Relaxed point defects in Sr5Ga2As6 (Pbam)

Each is one defect in a periodic cell, named by the atoms that it adds and removes. Nearby atoms may have rearranged, and its site needn't be the most stable one. Unless it was free, the lattice is the bulk crystal's, which may come from another functional.

One Ga vacancy (As36Ga11Sr30, charge -1), relaxed in r2SCAN:
77
Lattice="-12.0384 0 0 0 0 -12.8298 0 -13.798 0" pbc="T T T"
Sr -4.967 -10.437 -12.828
Sr -10.976 -10.255 -12.819
As -7.953 -9.511 -12.821
Sr -6.027 -6.923 -12.802
Sr -0.982 -3.514 -12.812
Sr -3.917 -0.247 -12.826
Sr -9.953 -6.382 -12.7
Sr -7.15 -3.443 -12.73
As -5.899 -12.579 -10.711
As -10.129 -12.414 -10.69
Ga -8.14 -10.925 -10.694
Ga -2.107 -9.805 -10.688
As -4.114 -8.349 -10.692
As -11.991 -8.176 -10.693
As -0.284 -5.772 -10.699
As -7.75 -5.648 -10.689
Ga -3.868 -2.924 -10.687
As -1.902 -1.391 -10.691
As -6.149 -1.244 -10.683
Sr -9.954 -6.384 -8.681
Sr -4.969 -10.441 -8.563
Sr -10.98 -10.251 -8.568
As -7.955 -9.515 -8.566
Sr -2.173 -7.117 -8.553
Sr -6.035 -6.926 -8.574
Sr -0.988 -3.519 -8.575
Sr -7.134 -3.446 -8.647
Sr -3.912 -0.242 -8.554
Sr -8.155 -13.636 -8.534
As -1.936 -11.228 -8.544
As -4.072 -4.285 -8.536
Sr -12.012 -0.015 -8.532
As -10.088 -2.55 -8.382
As -5.888 -12.585 -6.43
As -10.132 -12.368 -6.407
Ga -8.155 -10.876 -6.434
Ga -2.136 -9.82 -6.419
As -4.126 -8.327 -6.415
As -11.922 -8.123 -6.437
As -0.14 -5.676 -6.417
As -7.921 -5.492 -6.399
Ga -9.822 -3.871 -6.389
Ga -3.875 -2.905 -6.419
As -1.905 -1.397 -6.409
As -6.147 -1.264 -6.418
Sr -12.028 -13.789 -4.275
Sr -8.12 -13.57 -4.281
As -1.942 -11.208 -4.277
Sr -4.983 -10.427 -4.28
Sr -10.996 -10.256 -4.286
As -7.958 -9.493 -4.281
Sr -2.127 -7.141 -4.282
Sr -6.017 -6.909 -4.274
Sr -9.933 -6.619 -4.275
As -4.053 -4.301 -4.277
Sr -1.026 -3.511 -4.277
Sr -7.029 -3.379 -4.276
As -10.078 -2.57 -4.28
Sr -3.915 -0.237 -4.275
As -5.891 -12.586 -2.154
As -10.135 -12.359 -2.151
As -7.92 -5.491 -2.15
Ga -9.82 -3.864 -2.17
Ga -8.16 -10.868 -2.127
Ga -2.131 -9.818 -2.132
As -4.123 -8.323 -2.145
As -11.918 -8.126 -2.116
As -0.139 -5.679 -2.145
Ga -3.878 -2.903 -2.131
As -1.907 -1.395 -2.145
As -6.144 -1.266 -2.116
As -10.089 -2.534 -0.185
Sr -8.161 -13.635 -0.033
As -1.936 -11.224 -0.012
Sr -2.171 -7.124 -0.01
As -4.073 -4.278 -0.013
Sr -12.015 -0.014 -0.021

One Ga vacancy (As36Ga11Sr30, charge -3), relaxed in r2SCAN:
77
Lattice="-12.0384 0 0 0 0 -12.8298 0 -13.798 0" pbc="T T T"
Sr -10.983 -10.23 -12.819
As -7.944 -9.528 -12.822
Sr -6.048 -6.927 -12.819
Sr -0.968 -3.541 -12.817
Sr -10.018 -6.317 -12.694
Sr -7.16 -3.46 -12.711
As -5.888 -12.572 -10.702
As -10.12 -12.414 -10.692
Ga -8.118 -10.941 -10.69
Ga -2.077 -9.807 -10.694
As -4.102 -8.359 -10.694
As -11.976 -8.192 -10.684
As -0.354 -5.768 -10.698
As -7.752 -5.696 -10.691
Ga -3.874 -2.928 -10.697
As -1.906 -1.394 -10.694
As -6.145 -1.26 -10.681
Sr -10.013 -6.319 -8.686
Sr -7.154 -3.463 -8.67
Sr -4.954 -10.447 -8.557
Sr -10.985 -10.233 -8.562
As -7.947 -9.525 -8.56
Sr -6.043 -6.927 -8.573
Sr -0.961 -3.544 -8.578
Sr -3.932 -0.261 -8.554
Sr -8.148 -13.644 -8.526
As -1.934 -11.241 -8.541
Sr -2.133 -7.13 -8.544
As -4.071 -4.284 -8.544
Sr -11.998 -0.03 -8.532
As -10.081 -2.551 -8.438
As -5.885 -12.582 -6.425
As -10.13 -12.365 -6.399
Ga -8.143 -10.887 -6.43
Ga -2.105 -9.808 -6.422
As -4.123 -8.328 -6.403
As -11.914 -8.143 -6.425
As -0.19 -5.676 -6.412
As -7.947 -5.475 -6.399
Ga -9.78 -3.745 -6.399
Ga -3.881 -2.917 -6.423
As -1.912 -1.402 -6.415
As -6.15 -1.284 -6.422
Sr -0.001 -13.787 -4.282
Sr -8.105 -13.564 -4.278
As -1.94 -11.212 -4.279
Sr -4.97 -10.448 -4.279
Sr -10.997 -10.234 -4.276
As -7.952 -9.501 -4.276
Sr -2.095 -7.138 -4.279
Sr -6.051 -6.887 -4.279
Sr -9.999 -6.561 -4.277
As -4.05 -4.31 -4.282
Sr -1.005 -3.531 -4.283
Sr -7.027 -3.389 -4.273
As -10.069 -2.522 -4.275
Sr -3.937 -0.257 -4.278
As -10.131 -12.365 -2.151
As -4.12 -8.326 -2.157
As -0.191 -5.672 -2.152
As -7.952 -5.477 -2.152
Ga -9.797 -3.752 -2.154
As -5.884 -12.582 -2.148
Ga -8.141 -10.889 -2.122
Ga -2.103 -9.808 -2.138
As -11.91 -8.139 -2.116
Ga -3.882 -2.915 -2.142
As -1.912 -1.401 -2.15
As -6.147 -1.285 -2.11
As -10.085 -2.554 -0.114
Sr -8.144 -13.641 -0.03
As -1.93 -11.241 -0.02
Sr -4.951 -10.445 -0.004
Sr -2.135 -7.134 -0.012
As -4.076 -4.286 -0.02
Sr -3.931 -0.263 -0.001
Sr -12 -0.035 -0.033

One Ga vacancy (As36Ga11Sr30, charge -2, atomic moments summing to 0.5 μB), relaxed in r2SCAN:
77
Lattice="-12.0384 0 0 0 0 -12.8298 0 -13.798 0" pbc="T T T"
Sr -10.972 -10.249 -12.82
As -7.947 -9.521 -12.822
Sr -6.049 -6.925 -12.811
Sr -0.985 -3.524 -12.821
Sr -9.979 -6.318 -12.7
Sr -7.144 -3.454 -12.715
As -5.891 -12.575 -10.705
As -10.12 -12.413 -10.69
Ga -8.122 -10.932 -10.692
Ga -2.099 -9.813 -10.691
As -4.115 -8.36 -10.692
As -11.985 -8.18 -10.69
As -0.327 -5.775 -10.697
As -7.75 -5.674 -10.69
Ga -3.875 -2.928 -10.693
As -1.906 -1.396 -10.695
As -6.145 -1.255 -10.681
Sr -9.975 -6.323 -8.679
Sr -7.135 -3.458 -8.665
Sr -4.963 -10.455 -8.557
Sr -10.975 -10.248 -8.565
As -7.951 -9.52 -8.561
Sr -6.05 -6.925 -8.574
Sr -0.985 -3.524 -8.57
Sr -3.924 -0.251 -8.554
Sr -8.145 -13.639 -8.53
As -1.932 -11.233 -8.541
Sr -2.171 -7.129 -8.548
As -4.071 -4.29 -8.542
Sr -12.003 -0.028 -8.532
As -10.085 -2.563 -8.432
As -5.885 -12.585 -6.425
As -10.127 -12.369 -6.404
Ga -8.143 -10.885 -6.431
Ga -2.121 -9.813 -6.418
As -4.131 -8.331 -6.412
As -11.928 -8.138 -6.432
As -0.182 -5.693 -6.417
As -7.931 -5.472 -6.389
Ga -9.765 -3.764 -6.395
Ga -3.88 -2.915 -6.422
As -1.908 -1.402 -6.407
As -6.148 -1.279 -6.425
Sr -12.034 -13.778 -4.279
Sr -8.107 -13.569 -4.279
As -1.942 -11.211 -4.278
Sr -4.98 -10.438 -4.279
Sr -10.991 -10.253 -4.281
As -7.959 -9.498 -4.278
Sr -2.133 -7.139 -4.28
Sr -6.036 -6.91 -4.277
Sr -9.971 -6.573 -4.276
As -4.051 -4.311 -4.28
Sr -1.018 -3.525 -4.281
Sr -7.016 -3.369 -4.274
As -10.074 -2.531 -4.278
Sr -3.933 -0.252 -4.277
As -5.885 -12.585 -2.151
As -7.932 -5.474 -2.161
Ga -9.772 -3.766 -2.162
As -1.908 -1.401 -2.152
As -10.128 -12.365 -2.15
Ga -8.142 -10.884 -2.123
Ga -2.118 -9.811 -2.137
As -4.129 -8.329 -2.146
As -11.923 -8.136 -2.117
As -0.18 -5.691 -2.148
Ga -3.881 -2.913 -2.137
As -6.145 -1.281 -2.107
As -10.088 -2.56 -0.128
Sr -8.146 -13.639 -0.029
As -1.931 -11.231 -0.018
Sr -4.961 -10.451 -0.003
Sr -2.171 -7.131 -0.012
As -4.073 -4.289 -0.016
Sr -3.925 -0.253 0
Sr -12.001 -0.027 -0.028

One As vacancy (As35Ga12Sr30, charge +1), loosely relaxed in r2SCAN:
77
Lattice="-12.0384 0 0 0 0 -12.8298 0 -13.798 0" pbc="T T T"
As -8.002 -9.474 -12.811
Sr -2.095 -7.079 -12.816
As -4.059 -4.295 -12.82
Sr -0.998 -3.539 -12.757
Sr -7.058 -3.375 -12.81
As -10.078 -2.604 -12.824
As -5.88 -12.52 -10.699
As -10.129 -12.398 -10.695
Ga -8.133 -10.906 -10.689
Ga -2.453 -10.118 -10.696
As -4.07 -8.33 -10.693
As -12.032 -5.81 -10.699
As -7.914 -5.493 -10.691
Ga -10.012 -4.057 -10.69
Ga -3.878 -2.887 -10.695
As -1.924 -1.352 -10.687
As -6.151 -1.22 -10.686
Sr -8.113 -13.594 -8.551
As -8.004 -9.47 -8.568
Sr -2.093 -7.068 -8.568
Sr -6.031 -6.871 -8.555
As -4.059 -4.292 -8.568
Sr -0.999 -3.552 -8.632
Sr -7.058 -3.377 -8.572
As -10.079 -2.6 -8.553
Sr -12.03 -0.04 -8.55
As -1.937 -11.203 -8.543
Sr -10.961 -10.363 -8.512
Sr -5.048 -10.416 -8.489
Sr -9.9 -6.601 -8.524
Sr -3.935 -0.234 -8.545
As -11.913 -8.134 -6.506
As -5.898 -12.545 -6.41
As -10.129 -12.409 -6.405
Ga -8.151 -10.894 -6.406
Ga -2.156 -9.763 -6.409
As -4.113 -8.259 -6.422
As -0.134 -5.651 -6.413
As -7.917 -5.482 -6.403
Ga -9.89 -3.957 -6.411
Ga -3.857 -2.917 -6.422
As -1.899 -1.402 -6.431
As -6.153 -1.24 -6.413
Sr -0.016 -13.795 -4.277
Sr -8.115 -13.589 -4.277
As -1.953 -11.169 -4.281
Sr -4.986 -10.404 -4.278
Sr -11.001 -10.266 -4.277
As -7.973 -9.484 -4.279
Sr -2.099 -7.091 -4.279
Sr -6.029 -6.876 -4.278
Sr -9.95 -6.646 -4.275
As -4.061 -4.296 -4.278
Sr -1.029 -3.506 -4.276
Sr -7.043 -3.369 -4.276
As -10.087 -2.585 -4.274
Sr -3.928 -0.235 -4.278
As -5.897 -12.544 -2.158
As -10.131 -12.405 -2.14
Ga -8.153 -10.891 -2.148
Ga -2.153 -9.759 -2.149
As -4.113 -8.255 -2.137
As -0.135 -5.656 -2.141
As -7.919 -5.484 -2.148
Ga -9.891 -3.959 -2.139
Ga -3.861 -2.915 -2.135
As -1.905 -1.398 -2.132
As -6.153 -1.24 -2.13
As -11.915 -8.139 -2.037
Sr -5.044 -10.414 -0.07
Sr -8.11 -13.595 -0.006
As -1.933 -11.205 -0.023
Sr -10.96 -10.356 -0.035
Sr -6.031 -6.872 0.001
Sr -9.896 -6.612 -0.026
Sr -3.93 -0.231 -0.007
Sr 0 -0.06 -0.006

One As vacancy (As35Ga12Sr30, charge -1), relaxed in r2SCAN:
77
Lattice="-12.0384 0 0 0 0 -12.8298 0 -13.798 0" pbc="T T T"
Sr -4.965 -10.387 -12.787
Sr -11.086 -10.321 -12.782
As -8.024 -9.495 -12.8
Sr -2.048 -7.151 -12.75
Sr -5.992 -6.9 -12.784
As -4.06 -4.296 -12.818
Sr -0.994 -3.547 -12.756
Sr -7.061 -3.372 -12.82
As -5.915 -12.547 -10.701
As -10.147 -12.434 -10.692
Ga -8.168 -10.919 -10.688
Ga -1.821 -9.733 -10.692
As -4.085 -8.31 -10.692
As -11.987 -5.702 -10.701
As -7.922 -5.467 -10.695
Ga -10.032 -4.015 -10.691
Ga -3.892 -2.877 -10.694
As -1.937 -1.347 -10.692
As -6.166 -1.239 -10.686
Sr -4.965 -10.396 -8.601
Sr -11.085 -10.326 -8.589
As -8.025 -9.493 -8.575
Sr -2.041 -7.15 -8.636
Sr -5.994 -6.896 -8.599
As -4.06 -4.296 -8.569
Sr -0.995 -3.553 -8.634
Sr -7.062 -3.378 -8.565
Sr -8.13 -13.58 -8.545
As -2.008 -11.285 -8.491
Sr -9.901 -6.623 -8.544
As -10.072 -2.564 -8.535
Sr -3.939 -0.209 -8.535
Sr -0.027 -0.019 -8.536
As -11.89 -8.129 -6.505
As -5.916 -12.524 -6.431
As -10.156 -12.391 -6.415
Ga -8.179 -10.884 -6.419
Ga -2.184 -9.88 -6.438
As -4.097 -8.279 -6.428
As -0.13 -5.65 -6.426
As -7.919 -5.489 -6.407
Ga -9.903 -3.964 -6.417
Ga -3.871 -2.93 -6.424
As -1.911 -1.427 -6.418
As -6.163 -1.231 -6.409
Sr -0.024 -13.796 -4.277
Sr -8.12 -13.556 -4.275
As -1.966 -11.198 -4.278
Sr -4.994 -10.409 -4.275
Sr -11.026 -10.258 -4.28
As -7.991 -9.484 -4.274
Sr -2.07 -7.166 -4.279
Sr -6.015 -6.894 -4.276
Sr -9.954 -6.655 -4.277
As -4.074 -4.312 -4.276
Sr -1.039 -3.543 -4.274
Sr -7.054 -3.359 -4.278
As -10.095 -2.587 -4.276
Sr -3.946 -0.228 -4.279
As -5.913 -12.527 -2.138
As -10.16 -12.379 -2.134
Ga -8.185 -10.876 -2.129
Ga -2.175 -9.874 -2.115
As -4.097 -8.277 -2.13
As -0.13 -5.656 -2.138
As -7.915 -5.488 -2.145
Ga -9.9 -3.964 -2.135
Ga -3.873 -2.925 -2.132
As -1.914 -1.419 -2.144
As -6.161 -1.232 -2.134
As -11.897 -8.141 -2.048
As -2.01 -11.281 -0.054
Sr -8.127 -13.578 -0.013
Sr -9.897 -6.628 -0.014
As -10.071 -2.564 -0.017
Sr -3.936 -0.207 -0.019
Sr -0.03 -0.025 -0.018

One As vacancy (As35Ga12Sr30, charge -3), loosely relaxed in r2SCAN:
77
Lattice="-12.0384 0 0 0 0 -12.8298 0 -13.798 0" pbc="T T T"
Sr -5.053 -10.366 -12.828
Sr -11.097 -10.323 -12.791
Sr -5.992 -6.903 -12.756
Sr -0.988 -3.546 -12.774
As -8.119 -9.375 -12.697
Sr -2.045 -7.139 -12.73
As -3.976 -4.422 -12.746
As -10.157 -12.454 -10.703
As -5.928 -12.547 -10.692
Ga -8.215 -10.889 -10.695
Ga -1.835 -9.742 -10.69
As -4.087 -8.329 -10.675
As -11.969 -5.69 -10.689
As -7.906 -5.444 -10.687
Ga -10.001 -3.997 -10.696
Ga -3.861 -2.921 -10.715
As -1.943 -1.335 -10.714
As -6.17 -1.243 -10.704
Sr -4.987 -10.42 -8.605
Sr -11.096 -10.336 -8.589
As -8.04 -9.499 -8.57
Sr -2.042 -7.154 -8.631
Sr -5.989 -6.894 -8.598
As -4.044 -4.293 -8.57
Sr -0.984 -3.54 -8.642
Sr -7.044 -3.354 -8.561
Sr -8.12 -13.555 -8.539
As -2.023 -11.307 -8.489
Sr -9.882 -6.627 -8.55
As -10.059 -2.546 -8.536
Sr -3.954 -0.244 -8.533
Sr -0.031 -0.024 -8.534
As -11.89 -8.117 -6.524
As -5.915 -12.517 -6.406
As -10.155 -12.401 -6.398
Ga -8.203 -10.85 -6.404
Ga -2.252 -9.93 -6.427
As -4.113 -8.303 -6.438
As -0.111 -5.635 -6.438
As -7.907 -5.479 -6.431
Ga -9.88 -3.955 -6.419
Ga -3.824 -2.973 -6.412
As -1.907 -1.413 -6.405
As -6.164 -1.224 -6.409
As -8.068 -9.359 -4.357
As -3.991 -4.437 -4.372
As -2.004 -11.193 -4.258
Sr -11.031 -10.259 -4.274
Sr -2.071 -7.172 -4.306
Sr -6.015 -6.89 -4.297
Sr -9.944 -6.651 -4.305
Sr -1.031 -3.53 -4.263
As -10.052 -2.597 -4.265
Sr -8.059 -13.57 -4.181
Sr -5.095 -10.381 -4.217
Sr -6.958 -3.396 -4.247
Sr -3.991 -0.211 -4.199
Sr -0.019 -0.002 -4.228
As -10.147 -12.309 -2.132
As -6.128 -12.275 -2.114
Ga -8.081 -10.727 -2.121
Ga -2.223 -9.853 -2.108
As -4.084 -8.201 -2.123
As -11.898 -8.133 -2.052
As -0.122 -5.655 -2.149
As -7.921 -5.559 -2.149
Ga -9.871 -3.992 -2.139
Ga -3.988 -3.053 -2.136
As -5.94 -1.485 -2.145
As -1.93 -1.484 -2.139
Sr -8.073 -13.6 -0.094
As -2.052 -11.272 -0.062
Sr -4 -0.182 -0.1
Sr -0.035 -0.021 -0.07
Sr -9.896 -6.622 -0.002
Sr -6.97 -3.396 -0.041
As -10.032 -2.574 -0.031

One interstitial Ga atom (As36Ga13Sr30, charge +3), relaxed in r2SCAN:
79
Lattice="-12.0384 0 0 0 0 -12.8298 0 -13.798 0" pbc="T T T"
As -1.888 -11.208 -12.734
As -5.421 -12.685 -10.702
Ga -2.79 -12.558 -10.712
As -10.037 -12.381 -10.71
Ga -8.365 -10.61 -10.71
Ga -2.032 -9.619 -10.725
As -4.104 -8.303 -10.708
As -11.886 -8.132 -10.708
As -0.126 -5.645 -10.705
As -7.922 -5.511 -10.71
Ga -9.881 -3.995 -10.708
Ga -3.968 -2.88 -10.711
As -6.055 -1.266 -10.711
As -1.977 -1.196 -10.707
As -1.882 -11.23 -8.741
Sr -8.052 -13.544 -8.575
Sr -2.114 -7.061 -8.568
Sr -6.016 -6.894 -8.585
Sr -9.943 -6.667 -8.568
As -4.041 -4.273 -8.58
Sr -1.003 -3.53 -8.557
Sr -7.065 -3.407 -8.551
As -10.077 -2.604 -8.579
Sr -4.942 -10.44 -8.54
Sr -10.971 -10.285 -8.535
As -7.93 -9.488 -8.538
Sr -11.963 -0.018 -8.509
Sr -4.02 -0.459 -8.351
As -5.914 -12.577 -6.419
As -10.117 -12.427 -6.434
Ga -8.145 -10.93 -6.401
As -4.1 -8.307 -6.433
As -11.947 -8.194 -6.417
As -0.143 -5.7 -6.435
As -7.934 -5.537 -6.431
Ga -9.877 -3.998 -6.433
Ga -3.849 -2.983 -6.376
As -1.879 -1.445 -6.402
As -6.203 -1.277 -6.384
Ga -2.118 -9.705 -6.285
Sr -8.149 -13.636 -4.296
As -1.95 -11.242 -4.292
Sr -5.001 -10.442 -4.288
Sr -10.988 -10.323 -4.291
As -7.98 -9.514 -4.294
Sr -2.114 -7.035 -4.281
Sr -6.055 -6.942 -4.291
Sr -9.961 -6.698 -4.29
As -4.07 -4.368 -4.291
Sr -1.009 -3.559 -4.29
Sr -7.063 -3.423 -4.297
As -10.095 -2.638 -4.293
Sr -3.935 -0.25 -4.296
Sr -12.02 -0.036 -4.291
Ga -2.125 -9.733 -2.254
As -5.909 -12.581 -2.17
Ga -8.142 -10.929 -2.18
As -4.106 -8.304 -2.151
As -11.952 -8.194 -2.17
As -7.932 -5.532 -2.155
Ga -9.874 -3.996 -2.152
Ga -3.857 -2.974 -2.212
As -1.884 -1.437 -2.186
As -6.203 -1.28 -2.205
As -10.111 -12.428 -2.149
As -0.136 -5.699 -2.144
Sr -4.028 -0.453 -0.235
Sr -10.967 -10.277 -0.057
Sr -11.96 -0.018 -0.08
Sr -8.057 -13.558 -0.017
Sr -4.955 -10.435 -0.043
As -7.934 -9.48 -0.05
Sr -2.119 -7.054 -0.022
Sr -6.015 -6.891 -0.008
Sr -9.943 -6.67 -0.019
As -4.038 -4.271 -0.012
Sr -1.001 -3.517 -0.037
Sr -7.063 -3.408 -0.039
As -10.072 -2.604 -0.006

One interstitial Ga atom (As36Ga13Sr30, charge -1), loosely relaxed in r2SCAN:
79
Lattice="-12.0384 0 0 0 0 -12.8298 0 -13.798 0" pbc="T T T"
Sr -8.097 -13.552 -12.827
As -1.994 -11.32 -12.825
As -10.027 -2.458 -12.802
As -5.621 -12.661 -10.69
Ga -2.744 -12.506 -10.693
As -10.121 -12.389 -10.697
Ga -8.3 -10.743 -10.703
Ga -2.011 -9.726 -10.695
As -4.088 -8.315 -10.703
As -11.984 -8.186 -10.71
As -7.963 -5.483 -10.714
As -0.073 -5.511 -10.69
Ga -9.969 -3.906 -10.701
Ga -3.943 -2.908 -10.699
As -6.11 -1.294 -10.691
As -1.982 -1.282 -10.679
Sr -8.1 -13.541 -8.566
Sr -2.08 -7.058 -8.565
Sr -6.035 -6.893 -8.576
Sr -9.99 -6.64 -8.581
As -4.05 -4.288 -8.551
Sr -0.991 -3.493 -8.56
Sr -12.014 -13.785 -8.498
As -1.986 -11.254 -8.507
Sr -4.975 -10.421 -8.537
Sr -11.067 -10.245 -8.55
As -7.987 -9.481 -8.543
Sr -7.09 -3.408 -8.544
As -10.058 -2.529 -8.517
Sr -4.019 -0.383 -8.382
As -5.946 -12.553 -6.408
As -10.156 -12.377 -6.43
Ga -8.211 -10.871 -6.399
Ga -2.133 -9.768 -6.359
As -4.113 -8.254 -6.421
As -11.941 -8.104 -6.429
As -0.114 -5.596 -6.41
As -7.96 -5.526 -6.416
Ga -9.901 -3.939 -6.412
Ga -3.844 -2.963 -6.372
As -1.906 -1.421 -6.392
As -6.204 -1.259 -6.388
As -2.023 -11.27 -4.362
Sr -0.016 -13.779 -4.301
Sr -8.167 -13.6 -4.305
Sr -4.995 -10.398 -4.284
Sr -11.107 -10.275 -4.254
As -8.024 -9.492 -4.273
Sr -6.05 -6.914 -4.251
As -4.053 -4.333 -4.275
Sr -0.949 -3.49 -4.253
Sr -7.089 -3.408 -4.278
As -10.047 -2.503 -4.339
Sr -3.946 -0.203 -4.294
Sr -2.078 -7.043 -4.234
Sr -10.001 -6.677 -4.237
As -5.929 -12.556 -2.17
As -10.131 -12.444 -2.15
Ga -8.193 -10.912 -2.165
Ga -2.039 -9.851 -2.235
Ga -3.831 -2.941 -2.193
As -1.916 -1.355 -2.17
As -6.201 -1.254 -2.191
As -4.098 -8.327 -2.142
As -0.058 -8.268 -2.126
As -7.971 -5.477 -2.139
As -0.002 -5.468 -2.137
Ga -10.013 -3.891 -2.148
Sr -4.04 -0.402 -0.164
Sr -12.01 -13.788 -0.052
Sr -11.093 -10.276 -0.05
Sr -2.051 -7.041 -0.052
Sr -4.97 -10.427 -0.028
As -7.997 -9.49 -0.032
Sr -6.024 -6.903 -0.024
Sr -10.021 -6.673 -0.031
As -4.043 -4.27 -0.027
Sr -0.948 -3.475 -0.035
Sr -7.102 -3.394 -0.034

One interstitial Ga atom (As36Ga13Sr30, charge -3), loosely relaxed in r2SCAN:
79
Lattice="-12.0384 0 0 0 0 -12.8298 0 -13.798 0" pbc="T T T"
Sr -8.069 -13.507 -12.824
As -2.073 -11.452 -12.786
Sr -1.997 -7.011 -12.815
Sr -6.033 -6.866 -12.824
Sr -10.072 -6.646 -12.804
As -5.493 -12.714 -10.697
Ga -2.801 -12.596 -10.698
As -10.095 -12.408 -10.694
Ga -8.558 -10.555 -10.691
Ga -2.025 -9.829 -10.684
As -0.075 -8.381 -10.697
As -4.098 -8.338 -10.695
As -7.964 -5.447 -10.689
As -11.988 -5.269 -10.688
Ga -10.003 -3.777 -10.692
Ga -3.928 -2.886 -10.687
As -6.072 -1.308 -10.689
As -1.989 -1.237 -10.687
Sr -8.067 -13.508 -8.566
As -2.082 -11.454 -8.598
Sr -1.99 -7.013 -8.569
Sr -6.029 -6.873 -8.561
Sr -10.075 -6.652 -8.567
Sr -11.999 -13.794 -8.497
Sr -4.989 -10.418 -8.54
Sr -11.206 -10.307 -8.512
As -8.041 -9.458 -8.533
As -4.008 -4.263 -8.545
Sr -7.102 -3.397 -8.526
Sr -0.875 -3.427 -8.514
As -9.953 -2.345 -8.547
Sr -4.035 -0.414 -8.345
As -5.957 -12.532 -6.402
As -10.153 -12.433 -6.417
Ga -8.272 -10.871 -6.39
As -0.162 -8.356 -6.44
As -4.12 -8.313 -6.427
As -7.967 -5.475 -6.421
As -11.951 -5.374 -6.412
Ga -9.989 -3.81 -6.409
Ga -3.776 -2.967 -6.364
As -1.914 -1.346 -6.373
As -6.21 -1.241 -6.364
Ga -2.098 -9.887 -6.304
Sr -0.017 -13.775 -4.275
Sr -8.157 -13.569 -4.279
As -2.121 -11.387 -4.276
Sr -5.009 -10.384 -4.277
Sr -11.198 -10.31 -4.278
As -8.066 -9.478 -4.276
Sr -2.024 -6.992 -4.295
Sr -6.066 -6.895 -4.281
Sr -10.048 -6.682 -4.289
As -4.032 -4.328 -4.278
Sr -7.103 -3.407 -4.278
Sr -0.872 -3.442 -4.282
As -9.976 -2.381 -4.269
Sr -3.976 -0.217 -4.271
As -5.959 -12.531 -2.161
Ga -8.27 -10.87 -2.16
Ga -2.087 -9.865 -2.237
Ga -9.982 -3.826 -2.152
Ga -3.765 -2.98 -2.189
As -1.907 -1.355 -2.174
As -6.213 -1.239 -2.179
As -10.152 -12.432 -2.137
As -4.116 -8.306 -2.128
As -0.144 -8.311 -2.114
As -7.972 -5.481 -2.138
As -11.972 -5.395 -2.145
Sr -4.037 -0.422 -0.206
Sr -11.997 -13.794 -0.052
Sr -11.199 -10.302 -0.051
Sr -4.986 -10.421 -0.018
As -8.036 -9.455 -0.017
As -4.01 -4.259 -0.007
Sr -7.104 -3.404 -0.03
Sr -0.878 -3.43 -0.032
As -9.958 -2.356 -0.008

One interstitial Ga atom (As36Ga13Sr30, charge +2, atomic moments summing to 0.5 μB), relaxed in r2SCAN:
79
Lattice="-12.0384 0 0 0 0 -12.8298 0 -13.798 0" pbc="T T T"
As -1.9 -11.211 -12.764
As -5.455 -12.695 -10.706
Ga -2.753 -12.552 -10.709
As -10.057 -12.377 -10.711
Ga -8.338 -10.646 -10.709
Ga -2.038 -9.656 -10.709
As -4.094 -8.303 -10.709
As -11.885 -8.14 -10.712
As -0.129 -5.651 -10.709
As -7.922 -5.513 -10.71
Ga -9.881 -3.987 -10.706
Ga -3.965 -2.906 -10.71
As -6.073 -1.286 -10.706
As -1.983 -1.243 -10.704
As -1.904 -11.215 -8.657
Sr -8.055 -13.544 -8.579
Sr -2.098 -7.081 -8.554
Sr -6.009 -6.902 -8.57
Sr -9.947 -6.665 -8.568
As -4.046 -4.288 -8.569
Sr -1.009 -3.52 -8.563
As -10.077 -2.596 -8.58
Sr -4.944 -10.437 -8.543
Sr -10.985 -10.274 -8.526
As -7.937 -9.492 -8.541
Sr -7.072 -3.414 -8.544
Sr -11.979 -0.01 -8.517
Sr -4.018 -0.453 -8.367
As -5.909 -12.576 -6.418
As -10.115 -12.426 -6.437
Ga -8.144 -10.928 -6.402
As -4.096 -8.304 -6.432
As -11.934 -8.158 -6.434
As -0.123 -5.651 -6.436
As -7.941 -5.533 -6.433
Ga -9.908 -4 -6.425
Ga -3.849 -2.981 -6.377
As -1.884 -1.438 -6.402
As -6.198 -1.277 -6.381
Ga -2.107 -9.762 -6.347
Sr -8.153 -13.631 -4.296
As -1.951 -11.228 -4.294
Sr -4.98 -10.426 -4.292
Sr -11.009 -10.304 -4.297
As -7.975 -9.515 -4.293
Sr -2.097 -7.068 -4.293
Sr -6.042 -6.938 -4.294
Sr -9.955 -6.697 -4.293
As -4.06 -4.366 -4.291
Sr -0.995 -3.54 -4.287
Sr -7.068 -3.435 -4.298
As -10.081 -2.609 -4.288
Sr -3.928 -0.239 -4.294
Sr -12.029 -0.016 -4.294
As -5.907 -12.579 -2.177
Ga -8.144 -10.93 -2.183
Ga -2.101 -9.76 -2.232
As -4.098 -8.302 -2.155
As -11.937 -8.164 -2.161
As -0.118 -5.657 -2.153
As -7.937 -5.529 -2.155
Ga -9.898 -3.995 -2.155
Ga -3.854 -2.975 -2.212
As -1.891 -1.43 -2.183
As -6.2 -1.279 -2.204
As -10.114 -12.429 -2.149
Sr -4.025 -0.452 -0.214
Sr -10.983 -10.271 -0.067
Sr -11.982 -0.009 -0.068
Sr -8.056 -13.55 -0.013
Sr -4.943 -10.44 -0.042
As -7.934 -9.492 -0.048
Sr -2.101 -7.076 -0.036
Sr -6.009 -6.901 -0.019
Sr -9.948 -6.665 -0.023
As -4.045 -4.285 -0.021
Sr -1.009 -3.516 -0.03
Sr -7.071 -3.412 -0.043
As -10.077 -2.594 0.001
